Relaxed structures: Ni(001) on SnO2(100) (rutile structure)

The metal film is strained to fit the substrate, and the learned potential PET-MAD placed it. DFT then relaxed the substrate's upper half and the film's two nearest planes, with the rest of the film rigid.

The strained film alone (32 Ni atoms), relaxed in r2SCAN+rVV10:
32
Lattice="-4.746 0 0 0 -9.5923 0 0 0 26.8782" pbc="T T F"
Ni -3.402 -4.792 15.864
Ni -1.028 -4.804 15.856
Ni -4.598 -9.588 16.128
Ni -2.226 -9.591 16.133
Ni -4.598 -7.01 16.121
Ni -2.225 -7.012 16.123
Ni -4.607 -2.576 16.123
Ni -2.236 -2.573 16.126
Ni -3.416 -8.38 17.828
Ni -1.043 -8.381 17.83
Ni -3.419 -1.205 17.83
Ni -1.046 -1.207 17.829
Ni -3.419 -5.984 17.916
Ni -1.046 -5.985 17.917
Ni -3.422 -3.602 17.916
Ni -1.049 -3.604 17.915
Ni -4.606 -9.589 19.681
Ni -2.233 -9.589 19.681
Ni -4.606 -7.191 19.681
Ni -2.233 -7.191 19.681
Ni -4.606 -4.793 19.681
Ni -2.233 -4.793 19.681
Ni -4.606 -2.395 19.681
Ni -2.233 -2.395 19.681
Ni -3.42 -8.39 21.414
Ni -1.047 -8.39 21.414
Ni -3.42 -5.992 21.414
Ni -1.047 -5.992 21.414
Ni -3.42 -3.594 21.414
Ni -1.047 -3.594 21.414
Ni -3.42 -1.196 21.414
Ni -1.047 -1.196 21.414

The substrate's slab alone (24 O and 12 Sn atoms), relaxed in r2SCAN+rVV10:
36
Lattice="-4.746 0 0 0 -9.5923 0 0 0 26.8782" pbc="T T F"
O -4.074 -7.993 5.5
O -4.074 -4.796 5.5
O -4.074 -1.598 5.5
Sn -4.683 -6.394 6.531
Sn -4.683 -3.197 6.531
Sn -4.683 0 6.531
O -1.045 -7.993 7.392
O -1.045 -4.796 7.392
O -1.045 -1.599 7.392
O -3.343 -6.395 8.046
O -3.343 -3.197 8.046
O -3.343 0 8.046
Sn -2.374 -7.994 8.936
Sn -2.374 -4.796 8.936
Sn -2.374 -1.599 8.936
O -1.451 -6.395 9.857
O -1.451 -3.197 9.857
O -1.451 0 9.857
O -3.824 -7.994 10.387
O -3.824 -4.796 10.387
O -3.824 -1.599 10.387
Sn -0.001 -6.395 11.308
Sn -0.001 -3.197 11.308
Sn -0.001 0 11.308
O -0.97 -7.994 12.197
O -0.97 -4.796 12.197
O -0.97 -1.599 12.197
O -3.418 -6.395 12.85
O -3.418 -3.197 12.85
O -3.418 0 12.85
Sn -2.31 -7.994 13.711
Sn -2.31 -4.796 13.711
Sn -2.31 -1.599 13.711
O -1.703 -6.395 14.743
O -1.703 -3.198 14.743
O -1.703 0 14.743

The strained film alone (32 Ni atoms), relaxed in r2SCAN+rVV10:
32
Lattice="-4.746 0 0 0 -9.5923 0 0 0 26.8782" pbc="T T F"
Ni -4.454 -7.327 16.927
Ni -2.081 -7.327 16.927
Ni -4.454 -4.929 16.927
Ni -2.081 -4.929 16.927
Ni -4.454 -2.531 16.927
Ni -2.081 -2.531 16.927
Ni -4.454 -0.133 16.927
Ni -2.081 -0.133 16.927
Ni -3.267 -8.526 18.659
Ni -0.894 -8.526 18.659
Ni -3.267 -6.128 18.659
Ni -0.894 -6.128 18.659
Ni -3.267 -3.73 18.659
Ni -0.894 -3.73 18.659
Ni -3.267 -1.332 18.659
Ni -0.894 -1.332 18.659
Ni -4.454 -7.328 20.474
Ni -2.081 -7.328 20.474
Ni -4.454 -4.93 20.474
Ni -2.081 -4.93 20.474
Ni -4.454 -2.532 20.474
Ni -2.081 -2.532 20.474
Ni -4.454 -0.133 20.474
Ni -2.081 -0.133 20.474
Ni -3.267 -8.527 22.208
Ni -0.894 -8.527 22.208
Ni -3.267 -6.129 22.208
Ni -0.894 -6.129 22.208
Ni -3.267 -3.731 22.208
Ni -0.894 -3.731 22.208
Ni -3.267 -1.333 22.208
Ni -0.894 -1.333 22.208
